Relaxed surfaces of Zn2SnSiN4 (Pmn21)

Miller indices refer to the conventional cell with roughly a = 6.4 Å, b = 5.7 Å, c = 5.3 Å. A slab's termination, or an adsorbate's site, needn't be the most stable one. Unless it was free, the lattice is the bulk crystal's, which may come from another functional.

A (010) slab (24 N, 6 Si, 6 Sn and 12 Zn atoms), relaxed in r2SCAN+rVV10 with the first 24 atoms held:
48
Lattice="5.2451 0 0 0 6.334 0 0 0 29.2499" pbc="T T F"
N 3.213 1.744 10.827
N 3.213 4.59 10.827
Zn 0.001 1.574 10.893
Zn 0.001 4.76 10.893
Zn 2.623 1.593 12.748
Zn 2.623 4.741 12.748
N 0.591 1.423 12.814
N 0.591 4.911 12.814
N 3.498 0 13.633
Si 5.24 0 13.652
Sn 0.001 3.167 13.765
N 3.182 3.167 13.934
N 0.56 0 15.316
Sn 2.623 0 15.485
N 0.876 3.167 15.617
Si 2.618 3.167 15.598
N 3.213 1.744 16.436
N 3.213 4.59 16.436
Zn 0.001 1.574 16.502
Zn 0.001 4.76 16.502
N 0.591 1.423 18.423
Zn 2.623 1.593 18.357
Zn 2.623 4.741 18.357
N 0.591 4.911 18.423
N 0.583 1.43 7.214
N 0.583 4.904 7.214
Zn 2.482 1.547 7.394
Zn 2.482 4.787 7.394
Si 0.013 0 8.002
N 3.496 0 8.027
Sn 0 3.167 8.096
N 3.179 3.167 8.319
N 0.539 0 9.723
Sn 2.599 0 9.925
N 0.862 3.167 10.003
Si 2.593 3.167 10.005
N 3.484 0 19.247
Si 5.216 0 19.245
Sn 5.221 3.167 19.325
N 3.161 3.167 19.527
N 0.557 0 20.931
Sn 2.622 0 21.154
N 0.873 3.167 21.223
Si 2.636 3.167 21.248
Zn 5.104 1.62 21.856
Zn 5.104 4.714 21.856
N 3.205 1.737 22.036
N 3.205 4.597 22.036
